Relaxed structures: C2221 Y3TaO7(110) on Fm-3m CeO2(111)

1 cell of Y3TaO7(110) on 4 of CeO2(111), with [1-10] along [1-21]; the film is strained by +3.4% and +3.3% in the plane and −2.5% along its normal. The learned potential PET-MAD placed the film on the substrate, for up to three pairs of terminations. DFT then relaxed up to 6 Å on each side of the interface, with the rest of the substrate held and the rest of the film rigid, and the same atoms of each slab alone.

The strained slab of C2221 Y3TaO7(110) alone (42 O, 6 Ta and 18 Y atoms), relaxed in r2SCAN+rVV10:
66
Lattice="0 6.6408 0 -7.6681 0 0 0 0 30.72" pbc="T T F"
O -1.892 3.379 6.695
O -3.768 0.026 6.869
O -0.091 0.012 7.096
Y -3.689 4.485 7.367
Y -1.967 1.287 7.5
Y -0.294 4.57 7.734
Y -5.76 0.833 7.822
O -3.996 2.402 8.344
O -7.346 2.543 8.331
O -5.567 5.244 8.546
O -2.213 5.182 8.706
O -5.941 0.825 10.085
O -1.66 0.863 10.057
O -0.005 5.053 10.175
Y -3.808 2.09 10.512
Y -7.581 2.437 10.489
Ta -5.741 5.487 10.538
Ta -1.889 5.591 10.555
O -3.822 6.04 10.896
O -5.521 3.59 11.007
O -2.076 3.576 10.982
O -6.035 5.914 12.385
O -1.724 5.696 12.483
O -3.787 2.074 12.688
O -7.663 2.166 12.758
Y -1.892 3.449 13.338
Y -3.863 6.558 13.281
Y -5.723 3.163 13.626
Y -0.04 0.067 13.683
O -3.839 4.456 14.206
O -7.648 4.548 14.275
O -5.541 0.921 14.485
O -2.186 0.744 14.569
O -5.922 3.064 15.974
O -7.648 0.537 16.07
O -1.637 2.999 16.076
Ta -1.884 1.091 16.432
Y -3.769 4.21 16.445
Y -7.615 4.578 16.44
Ta -5.722 1.06 16.457
O -3.815 1.62 16.814
O -5.451 5.794 16.827
O -2.071 5.73 16.905
O -6.035 1.447 18.307
O -1.724 1.229 18.405
O -3.787 4.248 18.609
O -7.662 4.366 18.669
Y -3.932 2.112 19.243
Y -1.882 5.63 19.207
Y -7.652 2.257 19.633
Y -5.703 5.249 19.598
O -3.748 6.621 20.233
O -0.054 0.067 20.296
O -5.599 3.119 20.365
O -2.135 3.156 20.38
O -5.836 5.311 21.843
O -0.024 2.6 21.939
Ta -1.952 3.219 22.212
Y -7.527 0.099 22.376
Y -3.807 6.368 22.382
Ta -5.742 3.24 22.531
O -1.517 5.114 22.46
O -5.431 1.3 22.74
O -3.788 3.776 22.662
O -2.223 1.38 22.769
O -6.431 3.822 24.04

The interface (24 Ce, 90 O, 6 Ta and 18 Y atoms), relaxed in r2SCAN+rVV10:
138
Lattice="0 6.6408 0 -7.6681 0 0 0 0 48" pbc="T T F"
O -7.664 0.002 6.522
O -3.83 0.002 6.522
O -5.747 3.322 6.522
O -1.913 3.322 6.522
Ce -5.749 1.106 7.277
Ce -1.915 1.106 7.277
Ce -7.666 4.427 7.277
Ce -3.832 4.427 7.277
O -7.666 2.215 8.075
O -3.832 2.215 8.075
O -5.749 5.535 8.075
O -1.915 5.535 8.075
O -5.75 1.107 9.596
O -1.916 1.107 9.596
O -7.667 4.428 9.596
O -3.833 4.428 9.596
Ce -3.836 2.216 10.392
Ce -0.002 2.216 10.392
Ce -5.753 5.536 10.392
Ce -1.919 5.536 10.392
O -3.834 0 11.167
O 0 0 11.167
O -5.751 3.32 11.167
O -1.917 3.32 11.167
O -3.834 2.214 12.729
O 0 2.214 12.729
O -5.751 5.534 12.729
O -1.917 5.534 12.729
Ce -3.834 0 13.512
Ce 0 0 13.512
Ce -5.751 3.32 13.512
Ce -1.917 3.32 13.512
O -5.751 1.107 14.294
O -1.917 1.107 14.294
O -3.834 4.427 14.294
O 0 4.427 14.294
O -3.834 0 15.86
O 0 0 15.86
O -5.751 3.32 15.86
O -1.917 3.32 15.86
Ce -5.751 1.107 16.642
Ce -1.917 1.107 16.642
Ce -3.834 4.427 16.642
Ce 0 4.427 16.642
O -3.834 2.214 17.425
O 0 2.214 17.425
O -5.751 5.534 17.425
O -1.917 5.534 17.425
O -5.753 1.097 18.989
O -1.915 1.113 18.986
O -3.825 4.43 18.983
O -0.009 4.429 18.979
Ce -3.831 2.209 19.765
Ce -0.005 2.207 19.766
Ce -5.751 5.542 19.776
Ce -1.917 5.54 19.766
O -5.756 3.322 20.507
O -1.913 3.346 20.568
O -3.821 6.635 20.563
O -0.013 6.621 20.569
O -7.649 2.199 22.086
O -3.854 2.212 22.075
O -5.729 5.517 22.114
O -1.94 5.565 22.18
Ce -5.757 3.29 22.818
Ce -3.821 0.006 22.943
Ce -1.918 3.365 22.888
Ce -0.009 6.636 22.949
O -7.642 4.379 23.643
O -5.731 1.054 23.671
O -1.931 1.28 23.653
O -3.879 4.339 23.724
O -5.823 3.452 25.14
O -0.24 6.409 25.245
O -3.542 6.346 25.313
O -1.856 3.899 25.352
Ta -7.612 4.385 25.781
Ta -4.081 4.444 25.784
Y -5.783 1.188 25.936
Y -1.907 1.345 25.912
O -3.861 2.456 26.326
O -5.745 5.459 26.315
O -7.655 2.439 26.489
O -0.275 4.877 27.579
O -3.652 4.662 27.664
O -5.694 1.142 28.082
O -1.987 1.074 28.111
Y -5.797 5.571 28.579
Y -3.809 2.403 28.689
Y -7.666 2.141 28.892
Y -1.961 5.645 28.932
O -5.763 3.483 29.501
O -1.907 3.515 29.54
O -4.12 6.332 29.842
O -7.476 6.508 29.758
O -0.188 2.011 31.246
O -3.571 1.946 31.349
O -1.914 6.125 31.343
Ta -7.656 0.007 31.729
Ta -3.818 0.038 31.704
Y -5.704 3.157 31.718
Y -1.881 3.525 31.712
O -5.749 0.567 32.086
O -7.386 4.741 32.1
O -4.005 4.677 32.177
O -0.301 0.394 33.58
O -3.658 0.176 33.678
O -5.721 3.195 33.882
O -1.929 3.287 33.952
Y -5.797 1.038 34.475
Y -3.826 4.569 34.532
Y -7.657 4.283 34.82
Y -1.975 1.187 34.877
O -5.774 5.576 35.401
O -1.913 5.669 35.47
O -7.476 2.041 35.68
O -4.12 1.865 35.764
O -3.633 4.167 37.157
O -0.187 4.167 37.162
O -1.918 1.7 37.253
Ta -7.652 2.149 37.609
Ta -3.838 2.266 37.625
Y -1.914 5.65 37.65
Y -5.688 5.315 37.676
O -5.772 2.704 37.978
O -7.44 0.239 38.106
O -4.046 0.291 38.072
O -0.3 2.572 39.457
O -3.663 2.51 39.611
O -5.476 5.222 39.835
O -2.106 5.346 39.823
Y -3.853 0.282 40.347
Y -6.061 3.189 40.448
Y -0.054 6.459 40.669
Y -1.786 3.259 40.801
O -5.85 1.103 41.09
O -1.87 1.086 41.305
O -7.659 4.371 41.484

The strained slab of C2221 Y3TaO7(110) alone (42 O, 6 Ta and 18 Y atoms), relaxed in r2SCAN+rVV10:
66
Lattice="0 6.6408 0 -7.6681 0 0 0 0 30.72" pbc="T T F"
O -4.508 3.933 6.676
O -0.326 6.378 7.985
O -3.529 6.455 7.997
O -1.894 3.992 8.081
Ta -3.849 4.513 8.202
Y -5.642 1.008 8.349
Y -1.919 1.389 8.345
O -7.293 2.638 8.268
Ta -0.058 4.534 8.523
O -5.793 5.142 8.787
O -3.945 2.443 8.883
O -5.836 1.042 10.428
O -3.708 4.636 10.358
O -0.24 4.584 10.356
O -1.852 1.131 10.495
Y -3.809 2.496 11.134
Y -5.75 5.496 11.097
Y -7.653 2.116 11.518
Y -2.04 5.643 11.484
O -5.763 3.388 12.051
O -1.936 3.508 12.119
O -7.477 6.514 12.318
O -4.121 6.338 12.402
O -0.189 2.017 13.806
O -3.572 1.952 13.908
O -1.915 6.131 13.903
Ta -7.657 0.013 14.289
Ta -3.819 0.044 14.264
Y -5.705 3.163 14.278
Y -1.882 3.531 14.272
O -5.75 0.573 14.646
O -7.386 4.747 14.659
O -4.006 4.683 14.737
O -0.302 0.4 16.139
O -3.659 0.182 16.237
O -5.722 3.201 16.442
O -1.93 3.292 16.512
Y -5.798 1.044 17.035
Y -3.827 4.575 17.092
Y -1.975 1.193 17.437
Y -7.658 4.289 17.38
O -5.775 5.582 17.96
O -1.915 5.675 18.029
O -7.477 2.047 18.239
O -4.121 1.871 18.323
O -3.634 4.173 19.717
O -0.188 4.173 19.722
O -1.919 1.706 19.812
Ta -7.654 2.155 20.169
Ta -3.839 2.272 20.184
Y -5.689 5.321 20.236
Y -1.915 5.656 20.209
O -5.773 2.71 20.537
O -4.047 0.297 20.631
O -7.441 0.245 20.666
O -0.301 2.578 22.017
O -3.664 2.516 22.171
O -5.477 5.228 22.394
O -2.107 5.352 22.383
Y -3.854 0.288 22.906
Y -6.062 3.195 23.007
Y -0.055 6.465 23.229
Y -1.787 3.265 23.36
O -5.851 1.109 23.65
O -1.871 1.092 23.864
O -7.66 4.377 24.044
